Relaxed structures: amorphous Zn65Mg21Ga7W7 oxide

A learned potential made each cell by melting and quenching, and DFT then relaxed it at 0 K.

A cell of the glass, with its volume free (Ga4Mg10O55W3Zn30), relaxed in r2SCAN+rVV10:
102
Lattice="10.6709 0 0 0 10.6709 0 0 0 10.6709" pbc="T T T"
O 1.613 0.248 0.019
Zn 4.71 1.742 0.246
O 4.6 6.42 0.205
O 4.678 10.446 0.298
Zn 5.975 4.911 0.435
Ga 7.969 2.321 0.482
O 8.979 3.817 0.655
O 1.442 6.497 0.67
O 1.362 3.415 0.783
O 10.571 8.806 0.757
O 9.594 0.956 0.858
W 0.246 10.491 1.14
O 8.951 6.69 1.344
O 6.461 8.522 1.499
Zn 3.125 6.909 1.572
O 3.899 2.318 1.949
Zn 10.398 3.384 1.891
Ga 4.893 9.542 1.89
O 7.213 1.834 2.148
Zn 0.154 6.598 2.087
Ga 8.099 8.079 2.196
Zn 2.578 3.85 2.256
O 6.437 4.804 2.301
O 3.385 8.634 2.413
Zn 5.646 2.859 2.698
O 0.937 0.027 2.788
O 8.954 9.636 2.855
O 3.118 5.544 2.984
Zn 7.298 0.072 3.093
Zn 8.316 5.351 3.076
O 10.448 4.966 3.166
Zn 2.97 1.355 3.35
O 9.927 2.286 3.394
Zn 4.988 5.409 3.435
O 5.431 10.469 3.373
O 0.725 7.598 3.712
Zn 8.101 2.599 3.909
O 8.135 7.211 3.862
Zn 2.053 9.016 3.945
Mg 9.939 0.482 4.049
O 1.949 2.96 3.966
O 4.979 3.471 4.409
Mg 9.707 8.351 4.364
Zn 1.314 5.918 4.492
Mg 0.163 3.468 4.636
O 2.85 0.089 4.736
O 8.065 0.85 4.755
O 7.885 4.264 4.791
Mg 4.529 9.707 4.932
O 5.542 6.236 5.122
Zn 3.243 3.608 5.256
O 0.028 9.858 5.268
Mg 7.116 7.476 5.517
O 3.265 8.313 5.591
Zn 6.158 4.261 5.697
O 0.065 4.956 5.941
O 2.661 5.421 5.922
Ga 3.993 6.685 6.005
O 6.116 9.149 5.957
Zn 1.79 0.984 6.132
Zn 7.15 0.109 6.182
O 10.635 2.038 6.221
O 8.872 8.456 6.224
Zn 8.908 5.026 6.322
O 3.086 2.327 6.728
O 7.643 6.264 7.038
O 0.82 7.713 6.96
W 10.385 9.173 7.064
Mg 1.011 5.705 7.446
Mg 2.502 8.838 7.38
O 9.065 0.191 7.457
O 8.54 3.324 7.534
O 1.111 10.355 7.501
O 5.515 4.018 7.554
O 6.233 0.961 7.681
Zn 4.284 1.151 7.729
W 9.667 1.937 7.768
O 4.644 6.966 7.783
Zn 5.413 8.851 7.753
O 3.904 9.991 8.032
Zn 3.576 3.711 8.1
Mg 6.144 5.74 8.138
Zn 8.34 7.455 8.385
Zn 6.639 2.709 8.517
O 2.388 5.051 8.747
O 9.792 8.685 8.791
O 0.246 2.316 8.953
O 6.896 8.748 9.038
Zn 7.433 10.551 9.007
O 10.384 5.921 9.177
O 2.297 8.22 9.288
O 8.218 1.557 9.429
O 3.614 2.167 9.377
Zn 3.392 6.621 9.36
O 7.128 5.993 9.799
Mg 0.518 7.655 9.935
Zn 3.216 9.8 9.914
Zn 1.851 2.129 10.083
Zn 1.103 4.901 10.244
Mg 8.904 5.502 10.443
O 6.217 3.02 10.476
Zn 6.174 7.617 10.508

A cell of the glass, with its volume free (Ga2Mg9O54W4Zn30), relaxed in r2SCAN+rVV10:
99
Lattice="10.6899 0 0 0 10.6899 0 0 0 10.6899" pbc="T T T"
Mg 4.09 9.133 0.017
O 3.78 0.598 0.142
O 3.245 3.268 0.307
Zn 1.916 7.028 0.271
Zn 1.707 0.466 0.382
O 6.09 8.727 0.444
O 3.811 6.956 0.633
W 8.787 0.517 0.721
Zn 9.101 4.031 0.886
O 5.657 2.41 1.035
Mg 9.905 8.415 1.151
O 0.418 4.117 1.433
O 10.3 10.476 1.425
O 9.076 2.163 1.592
O 7.285 0.205 1.698
O 0.69 7.244 1.746
O 1.91 1.388 2.198
Mg 3.486 2.666 2.263
Mg 0.266 2.414 2.355
Zn 4.319 6.193 2.384
O 8.7 5.075 2.457
Zn 10.566 5.663 2.456
Mg 6.85 9.019 2.458
O 8.641 8.21 2.638
O 5.793 7.425 2.976
O 3.949 4.397 3.071
Zn 6.485 1.085 3.221
Zn 7.513 6.46 3.192
Zn 1.949 10.537 3.248
Zn 1.537 7.618 3.451
O 4.737 1.797 3.56
O 3.692 9.875 3.813
Mg 8.687 3.746 3.888
O 3.138 6.819 3.999
O 0.841 9.282 4.105
O 10.522 2.925 4.165
Mg 5.442 3.58 4.168
Mg 9.319 9.285 4.196
Zn 4.492 8.205 4.264
O 7.162 10.09 4.251
O 0.17 6.371 4.44
O 7.292 2.481 4.469
O 6.693 5.03 4.461
Zn 3.141 5.05 4.808
Ga 4.043 0.676 4.861
O 9.73 0.245 5.225
O 8.077 7.179 5.232
Zn 0.494 1.41 5.327
Zn 8.007 1 5.402
O 2.408 1.366 5.431
O 9.141 4.744 5.622
Zn 6.338 6.396 5.804
W 9.689 6.59 5.822
O 4.468 3.798 5.864
Zn 0.216 3.896 5.865
O 5.322 7.99 6.018
Zn 1.286 9.024 5.989
Zn 6.439 9.564 6.049
O 10.028 8.424 6.093
Zn 7.371 3.909 6.161
O 5.149 0.366 6.271
O 1.937 4.607 6.302
Zn 2.939 2.856 6.653
Zn 9.702 10.138 7.114
O 7.824 10.572 7.15
O 0.197 2.42 7.185
O 2.143 7.819 7.187
O 6.705 5.31 7.368
Zn 4.89 4.543 7.55
O 10.248 6.193 7.504
Zn 4.166 7.785 7.531
O 7.862 2.765 7.636
O 0.846 10.272 7.659
Zn 1.957 5.917 7.799
Zn 4.31 0.287 7.986
Ga 7.326 1.183 8.342
Zn 1.412 1.341 8.341
O 3.908 6.019 8.318
O 3.285 1.947 8.37
O 7.076 8.209 8.431
Zn 9.72 2.732 8.682
Zn 1.944 9.051 8.746
O 3.986 9.269 8.747
Zn 7.229 4.511 9.058
O 5.75 1.093 9.184
O 5.332 3.814 9.389
Mg 10.075 5.891 9.391
O 8.639 1.291 9.72
O 9.046 4.265 9.705
O 1.293 5.619 9.68
O 0.73 1.935 10.082
Zn 4.679 5.76 10.08
W 7.357 7.876 10.104
W 4.624 2.204 10.325
O 6.64 6.167 10.268
O 9.11 7.194 10.413
Zn 1.43 3.783 10.494
O 8.472 9.537 10.56
O 1.933 9.154 10.668

A cell of the glass, with its volume free (Ga4Mg10O55W3Zn30), relaxed in r2SCAN+rVV10:
102
Lattice="10.8511 0 0 0 10.8511 0 0 0 10.8511" pbc="T T T"
Mg 9.799 8.677 0.079
Zn 2.186 0.778 0.193
O 2.424 2.584 0.29
Mg 4.011 3.605 0.327
O 7.745 8.329 0.331
O 6.048 10.38 0.332
O 9.757 6.756 0.442
Zn 0.756 6.296 0.764
Ga 4.395 6.753 0.788
O 7.993 4.853 0.855
O 9.221 10.52 0.851
O 5.538 2.553 1.005
O 0.82 8.51 1.034
Zn 1.029 3.501 1.214
Zn 4.406 9.955 1.325
Ga 7.536 9.838 1.387
O 4.654 5.093 1.501
O 10.069 2.703 1.62
Zn 6.442 4.181 1.635
O 1.342 0.413 1.878
O 4.352 8.13 1.974
Zn 10.235 0.787 2.086
Zn 8.906 6.243 2.111
O 1.64 5.188 2.168
Zn 1.155 9.459 2.687
O 4.33 0.269 2.809
Mg 5.27 2.074 2.931
Zn 8.873 3.403 2.992
Zn 2.613 1.245 3.055
Zn 3.356 4.845 3.072
O 7.336 10.231 3.134
O 3.569 2.939 3.323
O 8.147 7.397 3.431
O 9.589 5.049 3.52
O 6.834 3.387 3.602
O 10.378 10.227 3.642
Zn 0.641 5.253 3.805
Zn 3.87 7.781 3.872
Mg 5.631 10.33 4.017
Zn 8.78 9.202 4.058
O 2.281 8.887 4.19
O 9.098 1.831 4.34
O 4.251 5.937 4.432
O 5.861 1.299 4.761
Zn 6.806 7.495 4.873
O 1.908 1.166 4.95
Zn 5.768 4.593 5.03
Mg 9.067 6.322 4.997
O 5.325 8.69 4.953
O 0.171 6.658 5.121
Mg 10.768 0.661 5.154
Zn 2.866 2.855 5.22
O 1.744 4.423 5.173
Zn 0.561 8.401 5.2
W 7.525 1.877 5.283
Zn 2.487 10.304 5.636
O 7.111 5.782 5.823
O 8.521 8.284 5.82
O 4.349 3.727 6.202
Zn 3.302 5.492 6.154
O 0.556 9.946 6.24
O 7.778 0.473 6.353
O 7.47 3.211 6.45
Mg 0.575 5.209 6.53
O 9.487 5.083 6.589
Zn 5.191 8.66 6.873
O 10.343 1.52 6.951
O 3.454 9.604 7.148
O 1.969 6.062 7.549
O 4.45 6.953 7.467
W 7.967 5.079 7.613
Zn 8.308 8.671 7.643
Zn 2.639 7.827 7.78
O 1.132 3.61 7.864
Zn 6.691 0.486 8.005
Zn 4.778 3.144 7.98
Zn 0.163 9.678 8.023
O 6.462 9.383 8.132
O 6.189 4.615 8.195
W 0.452 2.046 8.325
O 7.978 6.723 8.435
O 1.697 0.775 8.649
Zn 3.561 10.835 8.612
O 4.915 1.345 8.694
Ga 4.958 5.863 8.832
O 8.722 4.21 8.961
O 1.329 8.558 8.97
O 9.431 9.534 9.043
Zn 1.938 5.057 9.263
O 7.555 1.439 9.382
O 3.86 4.445 9.372
O 10.284 2.024 9.798
Zn 8.989 0.422 9.909
Zn 6.301 8.794 9.947
O 5.691 6.864 10.238
Mg 5.994 1.357 10.454
O 0.519 4.649 10.493
Mg 7.897 6.463 10.504
O 3.24 10.077 10.522
O 2.824 6.847 10.625
Ga 2.117 8.566 10.594
Mg 9.521 3.8 10.736

A cell of the glass, with its volume free (Ga4Mg10O56W3Zn31), relaxed in r2SCAN+rVV10:
104
Lattice="10.7024 0 0 0 10.7024 0 0 0 10.7024" pbc="T T T"
Mg 1.621 8.595 0.179
O 9.176 10.053 0.262
O 6.43 2.628 0.387
Ga 4.835 1.637 0.537
Zn 10.328 6.177 0.515
O 5.788 8.012 0.609
O 5.989 10.642 0.581
O 1.101 10.564 0.781
O 3.007 5.348 0.952
O 6.296 5.287 1.16
O 9.421 4.533 1.332
Zn 7.366 6.901 1.251
O 3.48 9.132 1.258
O 3.203 1.396 1.514
O 0.728 7.394 1.484
Zn 7.542 3.803 1.614
W 9.892 0.197 1.701
O 10.369 1.946 1.842
Zn 2.582 3.225 1.812
Zn 7.002 9.629 2.048
Zn 4.697 5.329 2.201
Zn 2.384 10.491 2.363
O 8.206 0.464 2.458
Mg 1.976 6.249 2.562
O 8.208 8.011 2.568
Zn 10.381 3.789 2.843
O 4.16 3.624 3.037
O 1.53 4.302 2.994
Zn 4.206 8.483 3.031
O 10.594 9.928 3.025
Zn 10.185 7.903 3.09
O 3.856 6.632 3.358
O 7.483 3.327 3.479
O 5.885 9.188 3.576
O 2.902 9.694 4.001
Zn 7.721 1.436 4.105
Zn 5.618 3.202 4.13
O 0.97 7.022 4.095
Mg 2.726 3.583 4.449
Zn 7.451 8.151 4.44
O 10.172 3.984 4.756
O 5.952 1.45 5.011
Zn 8.277 4.29 5.004
O 9.441 8.258 5.079
Zn 0.795 5.445 5.177
Zn 4.151 6.19 5.239
Zn 1.671 8.425 5.185
Mg 5.438 10.263 5.174
O 1.875 2.051 5.343
O 9.01 0.965 5.416
O 7.723 6.169 5.383
Zn 2.629 0.27 5.509
Zn 10.564 2.14 5.47
O 2.599 5.047 5.709
O 5.141 4.335 5.765
Mg 9.786 9.961 5.861
O 7.056 9.498 6
O 0.965 10.1 6.073
Ga 9.17 6.929 6.285
O 5.178 7.095 6.646
O 4.075 10.184 6.632
Mg 5.883 2.574 6.692
O 7.585 3.565 6.662
Zn 6.436 5.426 6.807
O 10.638 6.02 6.924
Zn 7.735 0.333 7
O 2.234 7.884 6.986
Mg 3.65 4.333 7.19
Zn 2.043 2.107 7.4
O 4.034 2.403 7.404
O 10.474 2.455 7.395
Zn 6.655 8.231 7.366
Mg 3.98 8.368 7.585
Zn 0.097 4.296 7.788
O 8.344 7.384 7.91
Zn 1.357 9.561 7.891
O 9.268 10.116 7.868
Zn 4.618 0.67 8.079
O 6.57 1.277 8.204
Zn 8.501 2.994 8.176
O 1.963 3.935 8.244
Mg 1.16 6.899 8.233
Zn 10.255 0.89 8.593
O 1.522 0.709 8.742
O 6.649 5.169 8.766
O 5.62 9.101 8.826
O 3.922 5.352 8.983
Ga 8.234 5.939 9.139
O 9.436 4.536 9.175
O 0.516 8.437 9.244
Zn 9.31 8.763 9.362
O 3.281 8.464 9.561
O 9.033 1.894 9.763
O 1.152 5.733 9.879
O 3.954 0.426 9.954
W 2.621 4.574 9.977
Zn 7.302 1.095 10.092
Mg 5.63 4.375 10.173
O 3.976 3.217 10.408
Ga 2.123 1.12 10.478
O 8.711 7.071 10.512
W 4.743 9.197 10.47
O 1.449 2.98 10.681
Zn 10.116 3.243 10.687

A cell of the glass, with its volume free (Ga2Mg10O52W3Zn30), relaxed in r2SCAN+rVV10:
97
Lattice="10.469 0 0 0 10.469 0 0 0 10.469" pbc="T T T"
O 0.054 9.912 0.254
O 3.233 2.277 0.412
Zn 10.264 1.427 0.49
Zn 4.818 3.342 0.61
O 7.535 5.56 0.641
O 4.65 5.291 0.726
O 8.343 1.738 0.944
W 7.961 3.762 0.879
Zn 5.989 6.849 0.933
O 7.518 8.345 0.965
O 10.056 6.914 1.202
Zn 1.213 8.047 1.227
O 5.499 0.368 1.331
Mg 3.537 0.517 1.277
O 1.806 4.322 1.536
O 6.451 3.305 1.83
O 9.417 4.04 1.832
Mg 3.25 5.557 2.038
O 2.347 9.601 2.039
Zn 1.959 2.564 2.223
Mg 0.379 5.424 2.241
Zn 6.345 9.291 2.225
O 0.353 1.461 2.401
Zn 8.789 7.776 2.372
O 5.123 7.765 2.534
O 1.92 6.844 2.584
Zn 8.861 1.45 2.902
Zn 5.96 1.34 2.956
O 3.564 1.789 3.029
Zn 3.319 8.311 3.129
Zn 0.867 10.205 3.198
O 7.518 0.055 3.29
O 10.034 8.819 3.533
O 4.141 5.299 3.762
Mg 5.818 6.52 3.928
Zn 4.424 3.46 3.999
O 7.65 7.476 3.991
O 10.34 5.58 4.147
Mg 0.645 7.388 4.398
O 8.956 2.62 4.485
O 5.819 2.305 4.551
Zn 8.346 9.294 4.605
Zn 3.028 1.016 4.687
Zn 8.512 5.936 4.789
O 6.794 4.943 4.867
O 2.425 8.078 4.858
O 4.534 9.978 4.886
O 1.304 0.317 5.135
Zn 3.222 6.359 5.141
O 2.832 3.05 5.328
Ga 7.3 3.131 5.264
Zn 10.277 4.057 5.31
Zn 10.037 1.285 5.607
O 4.981 7.181 5.692
O 8.735 10.407 6.161
Mg 1.648 9.156 6.294
O 0.097 7.87 6.37
W 4.907 9.094 6.408
O 8.917 4.968 6.536
Zn 6.147 5.801 6.523
O 2.228 5.426 6.572
O 0.291 2.82 6.719
O 6.64 8.627 6.832
O 4.858 4.03 6.865
O 7.454 2.504 6.981
W 3.118 3.802 6.96
Zn 7.216 0.64 7.327
Zn 9.66 6.493 7.35
O 3.395 8.65 7.363
Mg 9.502 9.179 7.437
O 5.165 0.143 7.481
O 2.88 2.23 7.889
O 0.76 10.118 7.878
Zn 1.037 1.545 7.984
Zn 9.734 3.741 8.202
Mg 6.662 3.602 8.322
O 6.428 5.567 8.34
Mg 1.745 6.232 8.483
Mg 6.914 8.171 8.75
O 3.013 4.742 8.847
O 8.847 7.807 8.752
O 0.02 5.465 8.874
Zn 4.204 1.276 8.994
O 7.556 10.186 9.072
Zn 4.762 5.675 9.293
Zn 3.788 8.564 9.437
O 5.704 2.388 9.534
O 0.458 2.519 9.549
O 8.257 3.593 9.54
Ga 1.409 9.621 9.52
O 5.308 7.606 9.669
O 1.914 7.811 9.703
O 3.119 10.313 9.817
Zn 9.186 6.319 10.08
Zn 1.97 3.62 10.157
Zn 8.795 9.25 10.32
Zn 6.779 0.924 10.397

A cell of the glass, with its volume free (Ga4Mg9O53W3Zn29), relaxed in r2SCAN+rVV10:
98
Lattice="10.4684 0 0 0 10.4684 0 0 0 10.4684" pbc="T T T"
W 6.261 7.966 0.066
O 4.865 3.443 0.349
Ga 0.888 7.885 0.336
O 6.39 1.266 0.42
O 7.922 4.389 0.407
O 9.378 1.476 0.521
O 7.74 9.054 0.596
O 3.864 1.073 0.885
O 9.914 6.885 1.034
Zn 9.339 3.195 1.149
O 4.957 8.892 1.109
Mg 3.056 9.729 1.197
Ga 2.209 2.088 1.336
O 1.094 3.671 1.255
O 6.825 6.789 1.347
Zn 10.356 0.102 1.363
O 3.845 5.744 1.545
W 5.32 2.145 1.622
O 1.898 8.271 1.865
O 1.689 0.495 2.111
Zn 2.537 4.615 2.318
Mg 7.181 4.961 2.275
Mg 8.364 8.133 2.302
O 3.48 2.887 2.645
Zn 10.302 5.724 2.623
Zn 3.333 7.147 2.645
O 6.398 3.157 2.676
O 9.144 4.179 2.827
O 9.73 9.554 2.844
Zn 5.429 9.404 3.028
O 5.377 0.831 3.061
O 1.587 5.944 3.472
Mg 0.645 8.17 3.457
O 7.042 8.693 3.695
O 9.445 7.189 3.936
Zn 1.976 0.286 3.997
O 6.928 5.733 4.038
O 4.246 8.116 3.994
Zn 9.603 0.501 4.085
O 0.496 1.911 4.302
Ga 9.637 3.216 4.354
Mg 6.444 1.647 4.477
Zn 3.609 2.852 4.634
Zn 5.919 7.274 4.755
O 8.319 1.985 4.872
O 1.548 9.058 4.903
Zn 8.363 8.621 5.092
Zn 8.604 5.93 5.151
O 3.01 1.137 5.3
Mg 1.442 5.28 5.31
O 5.392 2.956 5.413
Zn 6.151 4.669 5.429
O 10.1 4.591 5.484
Zn 3.11 7.943 5.604
O 9.323 10.155 5.859
O 2.472 3.759 5.953
O 6.727 0.52 6.225
Mg 1.341 2.063 6.18
O 4.986 6.129 6.2
O 7.173 8.002 6.538
O 2.184 6.529 6.606
Zn 0.55 9.25 6.58
O 7.723 5.106 6.693
Zn 3.44 0.341 6.963
W 8.402 1.13 6.954
O 9.93 2.213 7.011
O 4.027 8.967 7.018
Zn 3.556 5.063 7.106
Zn 5.916 9.363 7.098
Zn 5.655 2.612 7.284
Zn 9.23 4.123 7.341
O 1.456 0.345 7.425
O 10.119 7.864 7.496
Zn 6.361 6.199 7.679
O 7.531 2.426 7.926
Zn 0.835 6.476 8.031
Mg 8.393 8.381 8.104
O 4.468 1.422 8.255
O 5.392 4.333 8.255
O 8.569 10.416 8.337
Zn 3.424 8.128 8.672
O 10.192 4.954 8.831
O 2.711 4.515 8.908
O 6.148 9.355 9.098
Ga 1.502 0.214 9.249
Zn 3.702 2.912 9.197
O 7.518 6.988 9.215
O 4.915 7.042 9.512
O 1.969 7.061 9.569
Zn 1.027 3.828 9.697
Zn 6.51 4.048 9.715
O 3.069 9.754 9.682
Mg 4.868 0.23 9.78
O 1.818 1.963 9.874
Zn 8.91 5.893 10.062
Zn 3.501 5.743 10.177
O 0.331 9.559 10.185
Zn 8.031 0.346 10.251
